Relaxed structures from a DFT study of interstitial Si in SiGe (F-43m)

They can include metastable forms and reference structures, such as a clean host or a free molecule. Learned potentials proposed many of the starting structures, and made any amorphous part.

A periodic cell (Ge108Si109), relaxed in HSE06:
217
Lattice="-0.0001 0 -16.6403 16.6402 0 0.0001 0 -16.6402 0" pbc="T T T"
Ge 13.862 -13.861 -16.633
Ge 0 -11.091 -16.638
Ge 2.775 -8.321 -16.637
Ge 5.54 -5.538 -16.629
Ge 8.321 -2.775 -16.636
Ge 11.091 0 -16.638
Ge 16.53 -16.49 -16.527
Si 2.891 -2.849 -16.533
Si 6.946 -15.248 -15.252
Si 4.173 -12.464 -15.252
Si 1.388 -9.706 -15.25
Si 15.249 -6.944 -15.254
Si 1.38 -4.168 -15.266
Si 12.466 -4.172 -15.254
Si 4.181 -1.362 -15.254
Si 9.707 -1.387 -15.25
Si 12.48 -15.259 -15.25
Si 1.453 -15.218 -15.234
Si 9.712 -12.479 -15.249
Si 15.262 -12.481 -15.248
Si 6.938 -9.701 -15.248
Si 12.48 -9.712 -15.249
Si 4.158 -6.935 -15.246
Si 9.702 -6.938 -15.248
Si 6.935 -4.155 -15.243
Si 15.228 -1.434 -15.245
Ge 5.549 -13.866 -13.868
Ge 11.098 -13.867 -13.866
Ge 0.019 -13.849 -13.852
Ge 2.777 -11.089 -13.862
Ge 8.322 -11.094 -13.866
Ge 13.868 -11.098 -13.866
Ge 0 -8.322 -13.864
Ge 5.55 -8.318 -13.864
Ge 11.094 -8.322 -13.867
Ge 2.77 -5.56 -13.858
Ge 8.319 -5.549 -13.865
Ge 13.867 -5.549 -13.869
Ge 5.567 -2.761 -13.851
Ge 11.091 -2.776 -13.864
Ge 8.325 0.001 -13.861
Ge 13.853 -0.01 -13.857
Ge 0.013 -2.778 -13.849
Ge 2.782 -0.01 -13.84
Si 4.169 -15.252 -12.467
Si 9.711 -15.253 -12.478
Si 15.259 -15.255 -12.49
Si 1.391 -12.464 -12.464
Si 6.935 -12.48 -12.48
Si 12.485 -12.484 -12.478
Si 4.163 -9.703 -12.478
Si 9.708 -9.708 -12.479
Si 15.254 -9.71 -12.479
Si 1.387 -6.943 -12.471
Si 6.931 -6.931 -12.476
Si 12.48 -6.935 -12.481
Si 4.165 -4.16 -12.486
Si 9.705 -4.162 -12.478
Si 15.254 -4.166 -12.474
Si 1.388 -1.388 -12.457
Si 6.949 -1.385 -12.464
Si 12.469 -1.39 -12.469
Ge 16.636 -16.635 -11.089
Ge 2.776 -13.863 -11.088
Ge 8.322 -13.866 -11.094
Ge 13.874 -13.874 -11.098
Ge 0.001 -11.087 -11.085
Ge 5.549 -11.093 -11.093
Ge 11.095 -11.096 -11.096
Ge 2.774 -8.324 -11.087
Ge 8.32 -8.32 -11.095
Ge 13.865 -8.323 -11.095
Ge 0 -5.553 -11.089
Ge 5.543 -5.543 -11.093
Ge 11.092 -5.55 -11.095
Ge 2.782 -2.781 -11.089
Ge 8.327 -2.775 -11.085
Ge 13.865 -2.775 -11.092
Ge 5.556 0 -11.085
Ge 11.088 -0.001 -11.086
Si 1.388 -15.252 -9.706
Si 6.938 -15.25 -9.702
Si 12.485 -15.256 -9.71
Si 4.164 -12.477 -9.703
Si 9.709 -12.48 -9.708
Si 15.256 -12.485 -9.71
Si 1.388 -9.707 -9.702
Si 6.934 -9.705 -9.707
Si 12.48 -9.71 -9.709
Si 4.159 -6.931 -9.707
Si 9.705 -6.935 -9.708
Si 15.251 -6.938 -9.707
Si 1.387 -4.163 -9.706
Si 6.93 -4.159 -9.707
Si 12.478 -4.163 -9.708
Si 4.163 -1.387 -9.705
Si 9.705 -1.387 -9.702
Si 15.252 -1.388 -9.706
Ge 0.003 -13.866 -8.319
Ge 5.549 -13.864 -8.317
Ge 11.098 -13.869 -8.327
Ge 2.775 -11.091 -8.318
Ge 8.321 -11.093 -8.323
Ge 13.867 -11.101 -8.328
Ge 5.546 -8.316 -8.324
Ge 11.091 -8.323 -8.324
Ge 16.638 -8.326 -8.325
Ge 13.863 -5.551 -8.322
Ge 2.771 -5.549 -8.318
Ge 8.314 -5.548 -8.325
Ge -0.001 -2.776 -8.321
Ge 5.548 -2.771 -8.318
Ge 11.087 -2.777 -8.324
Ge 2.775 0 -8.32
Ge 8.322 0.001 -8.318
Ge 13.865 -0.004 -8.32
Si 4.161 -15.253 -6.932
Si 9.713 -15.252 -6.94
Si 15.253 -15.254 -6.938
Si 1.391 -12.478 -6.934
Si 6.936 -12.476 -6.934
Si 12.481 -12.483 -6.938
Si 4.161 -9.699 -6.936
Si 9.706 -9.707 -6.935
Si 15.251 -9.715 -6.944
Si 1.382 -6.944 -6.941
Si 6.929 -6.932 -6.935
Si 12.475 -6.938 -6.937
Si 4.159 -4.16 -6.935
Si 9.696 -4.162 -6.94
Si 15.25 -4.164 -6.937
Si 1.386 -1.388 -6.935
Si 6.935 -1.383 -6.933
Si 12.469 -1.391 -6.942
Ge 8.33 -13.865 -5.556
Ge 0.001 -11.091 -5.554
Ge 5.548 -11.083 -5.554
Ge 11.094 -11.098 -5.552
Ge 8.316 -8.319 -5.551
Ge 13.861 -8.336 -5.56
Ge 11.077 -5.552 -5.559
Ge 16.631 -5.567 -5.56
Ge 13.846 -2.784 -5.561
Ge -0.001 -0.001 -5.551
Ge 11.092 -0.002 -5.552
Ge 5.554 -16.634 -5.547
Ge 2.78 -13.861 -5.547
Ge 13.868 -13.869 -5.55
Ge 2.772 -8.316 -5.546
Ge 5.544 -5.544 -5.546
Ge 2.772 -2.773 -5.548
Ge 8.316 -2.773 -5.548
Si 12.476 -15.253 -4.166
Si 1.38 -15.243 -4.171
Si 6.948 -15.242 -4.167
Si 4.172 -12.468 -4.166
Si 9.71 -12.479 -4.162
Si 15.252 -12.474 -4.168
Si 1.387 -9.707 -4.164
Si 6.933 -9.701 -4.16
Si 12.476 -9.713 -4.164
Si 15.241 -6.955 -4.173
Si 4.158 -6.927 -4.156
Si 9.698 -6.936 -4.162
Si 1.391 -4.189 -4.189
Si 6.93 -4.159 -4.159
Si 12.46 -4.174 -4.172
Si 4.172 -1.392 -4.169
Si 9.706 -1.387 -4.165
Si 15.224 -1.381 -4.192
Ge 16.524 -2.887 -2.894
Ge 2.844 -16.569 -2.831
Ge 8.326 -16.636 -2.779
Ge 11.095 -13.866 -2.774
Ge 0.012 -13.846 -2.784
Ge 5.615 -13.801 -2.79
Ge 2.779 -11.088 -2.779
Ge 8.334 -11.078 -2.778
Ge 13.866 -11.095 -2.775
Ge 5.545 -8.315 -2.772
Ge 11.07 -8.343 -2.78
Ge 16.635 -8.327 -2.78
Ge 13.782 -5.634 -2.804
Ge 2.761 -5.548 -2.766
Ge 8.315 -5.547 -2.773
Ge 5.554 -2.762 -2.769
Ge 11.086 -2.78 -2.78
Ge 13.85 -0.013 -2.781
Si 15.159 -4.259 -1.457
Si 9.709 -15.252 -1.387
Si 4.235 -15.183 -1.44
Si 15.227 -15.221 -1.436
Si 1.396 -12.467 -1.384
Si 12.477 -12.477 -1.386
Si 6.97 -12.445 -1.382
Si 4.162 -9.704 -1.386
Si 9.7 -9.707 -1.384
Si 15.252 -9.71 -1.387
Si 12.435 -6.979 -1.383
Si 1.379 -6.947 -1.386
Si 6.926 -6.926 -1.383
Si 9.703 -4.163 -1.386
Si 4.155 -4.148 -1.391
Si 6.947 -1.379 -1.384
Si 12.467 -1.396 -1.385
Ge 0.495 -2.291 -0.614
Si 2.259 -0.536 -0.601
Ge 5.563 -16.613 -0.02
Ge 8.329 -13.859 0.001
Ge 2.814 -13.845 -0.023
Ge 5.559 -11.081 0
Ge 11.091 -11.091 0.002
Ge 8.315 -8.315 0.002
Ge 13.859 -8.329 0
Ge 11.082 -5.559 -0.001
Ge 16.615 -5.561 -0.023
Ge 13.846 -2.812 -0.026

A periodic cell (Ge108Si109, charge +1, net moment 1 μB), relaxed in HSE06:
217
Lattice="-0.0001 0 -16.6403 16.6402 0 0.0001 0 -16.6402 0" pbc="T T T"
Ge 5.541 -16.638 -16.637
Ge 2.777 -13.864 -16.639
Ge 8.323 -13.861 -16.634
Ge 11.095 -11.089 -16.637
Ge 13.871 -8.324 -16.636
Ge -0.002 -5.535 -16.63
Ge 2.776 -2.774 -16.636
Ge 11.087 -16.474 -16.539
Si 14.01 -2.772 -16.539
Si 1.392 -15.25 -15.25
Si 6.93 -15.249 -15.256
Si 4.161 -12.48 -15.25
Si 12.482 -9.706 -15.25
Si 15.261 -6.939 -15.253
Si 12.494 -4.155 -15.27
Si 4.16 -1.386 -15.25
Si 9.696 -1.408 -15.253
Si 12.536 -15.176 -15.171
Si 9.712 -12.474 -15.248
Si 15.265 -12.469 -15.249
Si 1.39 -9.705 -15.249
Si 6.929 -9.714 -15.248
Si 9.692 -6.951 -15.245
Si 4.153 -6.941 -15.247
Si 1.395 -4.157 -15.243
Si 6.91 -4.182 -15.243
Si 15.312 -1.374 -15.196
Ge 2.778 -16.637 -13.863
Ge 8.309 -16.63 -13.865
Ge 0.004 -13.864 -13.864
Ge 5.549 -13.863 -13.866
Ge 2.776 -11.093 -13.866
Ge 8.32 -11.094 -13.863
Ge 13.872 -11.088 -13.863
Ge 0.007 -8.32 -13.865
Ge 5.546 -8.323 -13.865
Ge 11.095 -8.324 -13.863
Ge 2.776 -5.55 -13.861
Ge 8.317 -5.551 -13.862
Ge 13.884 -5.557 -13.864
Ge 5.541 -2.774 -13.862
Ge 11.094 -13.824 -13.822
Ge 0.042 -2.777 -13.823
Ge 11.103 -2.779 -13.843
Ge 13.881 -0.004 -13.834
Si 4.165 -15.25 -12.48
Si 9.709 -15.252 -12.477
Si 15.268 -15.246 -12.462
Si 1.39 -12.478 -12.479
Si 6.936 -12.482 -12.478
Si 12.491 -12.453 -12.452
Si 4.16 -9.708 -12.478
Si 9.706 -9.707 -12.476
Si 15.258 -9.702 -12.479
Si 1.387 -6.933 -12.476
Si 6.93 -6.938 -12.477
Si 12.48 -6.932 -12.481
Si 4.16 -4.162 -12.474
Si 9.705 -4.167 -12.47
Si 15.26 -4.161 -12.473
Si 1.412 -1.378 -12.453
Si 6.933 -1.389 -12.48
Si 12.483 -1.386 -12.458
Ge 0.01 -16.637 -11.08
Ge 11.091 -16.636 -11.086
Ge 2.777 -13.865 -11.094
Ge 8.32 -13.87 -11.093
Ge 13.872 -13.861 -11.083
Ge 0.003 -11.091 -11.094
Ge 5.547 -11.095 -11.094
Ge 11.093 -11.081 -11.079
Ge 2.773 -8.321 -11.093
Ge 8.318 -8.322 -11.092
Ge 13.868 -8.317 -11.096
Ge 11.096 -5.551 -11.09
Ge 0 -5.549 -11.089
Ge 5.546 -5.55 -11.092
Ge 2.784 -2.776 -11.08
Ge 8.319 -2.773 -11.092
Ge 13.873 -2.778 -11.086
Ge 5.549 0 -11.096
Si 6.934 -15.255 -9.709
Si 12.482 -15.25 -9.704
Si 1.396 -15.247 -9.701
Si 4.161 -12.48 -9.707
Si 9.707 -12.484 -9.709
Si 15.26 -12.473 -9.702
Si 1.387 -9.706 -9.706
Si 6.932 -9.71 -9.708
Si 12.483 -9.697 -9.706
Si 4.157 -6.935 -9.707
Si 9.705 -6.936 -9.707
Si 15.253 -6.934 -9.706
Si 1.384 -4.16 -9.706
Si 6.932 -4.162 -9.708
Si 12.481 -4.163 -9.705
Si 4.168 -1.386 -9.707
Si 9.705 -1.387 -9.705
Si 15.258 -1.386 -9.703
Ge 2.785 -16.638 -8.324
Ge 0.007 -13.86 -8.319
Ge 5.548 -13.869 -8.324
Ge 11.094 -13.866 -8.32
Ge 2.774 -11.093 -8.322
Ge 8.317 -11.102 -8.327
Ge 13.87 -11.082 -8.323
Ge 5.543 -8.324 -8.324
Ge 11.091 -8.323 -8.324
Ge 16.638 -8.32 -8.322
Ge 2.765 -5.55 -8.325
Ge 13.865 -5.551 -8.32
Ge 8.317 -5.55 -8.323
Ge 0.001 -2.773 -8.318
Ge 5.541 -2.778 -8.325
Ge 11.091 -2.776 -8.322
Ge 8.316 -0.003 -8.322
Ge 13.869 0.002 -8.321
Si 4.166 -15.252 -6.933
Si 9.702 -15.253 -6.939
Si 15.258 -15.25 -6.94
Si 1.39 -12.476 -6.931
Si 6.932 -12.484 -6.937
Si 12.481 -12.47 -6.945
Si 4.158 -9.708 -6.935
Si 9.704 -9.717 -6.948
Si 15.254 -9.699 -6.93
Si 1.382 -6.934 -6.935
Si 6.929 -6.938 -6.94
Si 12.479 -6.945 -6.941
Si 4.148 -4.162 -6.944
Si 9.704 -4.163 -6.938
Si 15.253 -4.164 -6.935
Si 1.399 -1.386 -6.946
Si 6.919 -1.388 -6.944
Si 12.479 -1.388 -6.94
Ge 0.022 -16.631 -5.568
Ge 2.78 -13.865 -5.551
Ge 13.876 -13.848 -5.566
Ge 5.544 -11.099 -5.553
Ge 11.095 -11.09 -5.556
Ge 2.767 -8.322 -5.552
Ge 8.311 -8.341 -5.567
Ge 5.525 -5.556 -5.565
Ge 11.084 -5.567 -5.563
Ge 2.772 -2.773 -5.551
Ge 8.296 -2.784 -5.567
Ge 13.863 -2.773 -5.554
Ge 11.091 -0.003 -5.558
Ge 8.32 -13.867 -5.549
Ge 0.001 -11.087 -5.549
Ge 13.867 -8.313 -5.541
Ge 16.638 -5.546 -5.546
Ge 5.548 -0.001 -5.546
Si 1.396 -15.247 -4.163
Si 6.933 -15.249 -4.159
Si 12.46 -15.218 -4.199
Si 4.161 -12.48 -4.161
Si 9.703 -12.471 -4.172
Si 15.26 -12.472 -4.162
Si 1.385 -9.703 -4.159
Si 6.927 -9.715 -4.166
Si 12.481 -9.71 -4.165
Si 9.698 -6.966 -4.183
Si 4.149 -6.939 -4.165
Si 15.254 -6.924 -4.151
Si 1.388 -4.162 -4.163
Si 6.902 -4.17 -4.182
Si 12.494 -4.2 -4.187
Si 4.157 -1.386 -4.165
Si 9.659 -1.369 -4.195
Si 15.294 -1.405 -4.2
Ge 13.991 -16.519 -2.91
Ge 10.927 -2.929 -2.934
Ge 2.778 -16.636 -2.776
Ge 5.547 -13.864 -2.772
Ge 0.042 -13.826 -2.781
Ge 11.102 -13.84 -2.784
Ge 2.774 -11.091 -2.778
Ge 8.317 -11.094 -2.776
Ge 13.872 -11.088 -2.776
Ge 5.51 -8.356 -2.784
Ge 0 -8.316 -2.77
Ge 11.088 -8.332 -2.782
Ge 8.2 -5.67 -2.838
Ge 2.77 -5.549 -2.775
Ge 13.865 -5.541 -2.751
Ge 0.016 -2.765 -2.771
Ge 5.534 -2.781 -2.782
Ge 8.31 -0.002 -2.764
Si 9.561 -4.307 -1.463
Si 4.161 -15.25 -1.387
Si 9.707 -15.224 -1.417
Si 15.309 -15.202 -1.399
Si 1.407 -12.461 -1.381
Si 6.934 -12.478 -1.387
Si 12.487 -12.468 -1.384
Si 4.143 -9.719 -1.383
Si 9.704 -9.712 -1.388
Si 15.257 -9.705 -1.386
Si 6.872 -6.995 -1.38
Si 12.48 -6.955 -1.394
Si 1.381 -6.926 -1.384
Si 4.154 -4.163 -1.387
Si 15.255 -4.13 -1.377
Si 1.399 -1.381 -1.384
Si 6.911 -1.389 -1.393
Si 13.012 -0.909 -1.04
Ge 11.339 -2.526 -0.514
Ge 0.009 -16.633 -0.005
Ge 13.887 -13.85 -0.007
Ge 0.008 -11.086 0.001
Ge 5.544 -11.095 0.001
Ge 2.767 -8.318 0.001
Ge 8.31 -8.334 -0.002
Ge 5.53 -5.561 -0.002
Ge 11.073 -5.587 -0.021
Ge 8.273 -2.806 -0.021

A periodic cell (Ge108Si109, charge +2), relaxed in HSE06:
217
Lattice="-0.0001 0 -16.6403 16.6402 0 0.0001 0 -16.6402 0" pbc="T T T"
Ge 13.853 -13.86 -16.636
Ge 16.633 -11.08 -16.636
Ge 5.554 -5.561 -16.636
Ge 8.334 -2.781 -16.636
Si 12.473 -15.252 -15.252
Si 15.233 -12.46 -15.261
Si 1.385 -9.7 -15.252
Si 12.476 -9.702 -15.253
Si 4.161 -6.94 -15.252
Si 9.711 -6.938 -15.253
Si 6.954 -4.18 -15.261
Si 9.713 -1.388 -15.252
Si 1.335 -15.202 -15.202
Si 6.961 -15.229 -15.229
Si 4.184 -12.452 -15.229
Si 9.711 -12.474 -15.25
Si 6.939 -9.702 -15.25
Si 15.247 -6.938 -15.249
Si 1.362 -4.188 -15.229
Si 12.475 -4.166 -15.249
Si 4.211 -1.438 -15.202
Si 15.225 -1.411 -15.229
Ge 13.853 -16.636 -13.86
Ge 5.558 -13.856 -13.856
Ge 11.093 -13.864 -13.864
Ge 2.769 -11.08 -13.86
Ge 8.324 -11.089 -13.865
Ge 13.856 -11.083 -13.86
Ge 5.549 -8.321 -13.864
Ge 11.093 -8.32 -13.864
Ge 16.637 -8.32 -13.864
Ge 2.778 -5.561 -13.86
Ge 8.33 -5.557 -13.86
Ge 13.863 -5.551 -13.865
Ge 11.094 -2.776 -13.864
Ge 16.629 -2.785 -13.855
Ge 8.334 -0.005 -13.86
Ge 16.58 -13.807 -13.807
Ge 5.606 -2.833 -13.807
Ge 2.773 0 -13.791
Si 15.233 -15.261 -12.46
Si 4.184 -15.229 -12.452
Si 9.711 -15.249 -12.474
Si 1.394 -12.46 -12.46
Si 6.944 -12.47 -12.47
Si 12.477 -12.478 -12.478
Si 4.164 -9.702 -12.474
Si 9.709 -9.705 -12.478
Si 15.251 -9.703 -12.478
Si 1.382 -6.938 -12.474
Si 6.936 -6.937 -12.478
Si 12.478 -6.935 -12.478
Si 4.152 -4.18 -12.46
Si 9.71 -4.163 -12.478
Si 15.243 -4.17 -12.47
Si 1.362 -1.411 -12.452
Si 6.953 -1.379 -12.46
Si 12.475 -1.391 -12.474
Ge 16.633 -16.636 -11.08
Ge 2.769 -13.86 -11.08
Ge 8.324 -13.865 -11.09
Ge 13.856 -13.86 -11.083
Ge 5.548 -11.089 -11.09
Ge 11.093 -11.091 -11.091
Ge 16.633 -11.083 -11.083
Ge 2.773 -8.32 -11.09
Ge 8.322 -8.321 -11.091
Ge 13.864 -8.319 -11.091
Ge 5.554 -5.557 -11.083
Ge 16.638 -5.551 -11.089
Ge 11.094 -5.549 -11.091
Ge 2.778 -2.781 -11.08
Ge 8.33 -2.78 -11.083
Ge 13.863 -2.775 -11.09
Ge 5.554 -0.005 -11.08
Ge 11.093 0 -11.09
Si 1.385 -15.252 -9.7
Si 12.476 -15.253 -9.703
Si 6.939 -15.25 -9.702
Si 4.164 -12.474 -9.702
Si 9.709 -12.477 -9.705
Si 15.251 -12.477 -9.703
Si 1.386 -9.702 -9.703
Si 6.936 -9.705 -9.705
Si 12.479 -9.706 -9.706
Si 4.16 -6.938 -9.703
Si 9.708 -6.934 -9.706
Si 15.251 -6.935 -9.705
Si 1.382 -4.166 -9.702
Si 6.936 -4.163 -9.703
Si 12.478 -4.163 -9.705
Si 4.161 -1.388 -9.7
Si 9.711 -1.387 -9.703
Si 15.247 -1.391 -9.702
Ge 5.549 -13.864 -8.321
Ge 11.093 -13.864 -8.32
Ge 16.637 -13.864 -8.32
Ge 2.773 -11.09 -8.32
Ge 8.322 -11.091 -8.321
Ge 13.864 -11.091 -8.319
Ge 5.549 -8.32 -8.32
Ge 11.093 -8.32 -8.32
Ge 16.637 -8.32 -8.32
Ge 2.773 -5.55 -8.32
Ge 8.322 -5.549 -8.319
Ge 13.864 -5.549 -8.321
Ge 5.55 -2.776 -8.32
Ge 11.093 -2.776 -8.32
Ge 16.637 -2.776 -8.321
Ge 2.773 0 -8.32
Ge 8.324 0 -8.32
Ge 13.863 0 -8.32
Si 4.161 -15.252 -6.94
Si 9.711 -15.253 -6.938
Si 15.247 -15.249 -6.938
Si 1.382 -12.474 -6.938
Si 6.936 -12.478 -6.937
Si 12.478 -12.477 -6.935
Si 4.16 -9.702 -6.938
Si 9.707 -9.706 -6.934
Si 15.251 -9.705 -6.935
Si 1.386 -6.938 -6.938
Si 6.936 -6.935 -6.935
Si 12.479 -6.934 -6.934
Si 4.164 -4.166 -6.938
Si 9.709 -4.163 -6.935
Si 15.251 -4.163 -6.937
Si 1.385 -1.388 -6.94
Si 6.94 -1.391 -6.938
Si 12.476 -1.387 -6.938
Ge 5.554 -16.636 -5.561
Ge 2.778 -13.86 -5.561
Ge 8.33 -13.86 -5.557
Ge 13.863 -13.865 -5.551
Ge 5.553 -11.083 -5.557
Ge 16.638 -11.089 -5.551
Ge 2.773 -8.32 -5.551
Ge 5.548 -5.551 -5.551
Ge 16.633 -5.557 -5.557
Ge 2.769 -2.78 -5.561
Ge 8.324 -2.775 -5.551
Ge 13.856 -2.78 -5.557
Ge 11.093 0 -5.551
Ge 16.633 -0.004 -5.561
Ge 11.094 -11.091 -5.549
Ge 8.322 -8.319 -5.549
Ge 13.864 -8.321 -5.549
Ge 11.093 -5.549 -5.549
Si 6.954 -15.261 -4.18
Si 1.362 -15.229 -4.188
Si 12.475 -15.249 -4.166
Si 4.152 -12.46 -4.18
Si 9.71 -12.478 -4.163
Si 15.243 -12.47 -4.171
Si 1.382 -9.702 -4.166
Si 6.936 -9.703 -4.163
Si 12.478 -9.705 -4.163
Si 4.164 -6.938 -4.166
Si 9.709 -6.935 -4.163
Si 15.251 -6.937 -4.163
Si 1.394 -4.18 -4.18
Si 6.944 -4.17 -4.17
Si 12.477 -4.163 -4.163
Si 4.185 -1.411 -4.188
Si 9.711 -1.391 -4.166
Si 15.233 -1.379 -4.18
Ge 8.334 -16.636 -2.781
Ge 11.094 -13.864 -2.776
Ge 16.628 -13.855 -2.785
Ge 5.606 -13.807 -2.833
Ge 2.778 -11.08 -2.781
Ge 8.33 -11.083 -2.78
Ge 13.863 -11.089 -2.775
Ge 5.549 -8.32 -2.776
Ge 11.093 -8.32 -2.776
Ge 16.637 -8.32 -2.776
Ge 2.769 -5.56 -2.781
Ge 8.324 -5.551 -2.775
Ge 13.856 -5.557 -2.78
Ge 5.558 -2.785 -2.785
Ge 11.093 -2.776 -2.776
Ge 16.58 -2.833 -2.833
Ge 2.773 0 -2.85
Ge 13.853 -0.004 -2.781
Si 9.713 -15.252 -1.388
Si 4.211 -15.202 -1.438
Si 15.225 -15.229 -1.411
Si 1.362 -12.452 -1.411
Si 6.953 -12.46 -1.379
Si 12.475 -12.474 -1.391
Si 4.161 -9.7 -1.388
Si 9.711 -9.702 -1.387
Si 15.247 -9.702 -1.391
Si 1.385 -6.94 -1.388
Si 6.94 -6.938 -1.391
Si 12.476 -6.938 -1.387
Si 4.185 -4.188 -1.411
Si 9.712 -4.166 -1.391
Si 15.233 -4.18 -1.379
Si 1.335 -1.438 -1.438
Si 6.961 -1.411 -1.411
Si 12.473 -1.388 -1.388
Ge 8.334 -13.86 -0.005
Ge 2.773 -13.791 0
Ge 5.554 -11.08 -0.005
Ge 11.093 -11.09 0
Ge 2.773 -8.32 0
Ge 8.324 -8.32 0
Ge 13.863 -8.32 0
Ge 11.093 -5.551 0
Ge 16.633 -5.56 -0.004
Ge 2.773 -2.85 0
Ge 13.853 -2.78 -0.005
Si 2.773 -0.001 0
Ge 5.623 0 0
Ge 11.093 0 0
Ge 16.564 0 0
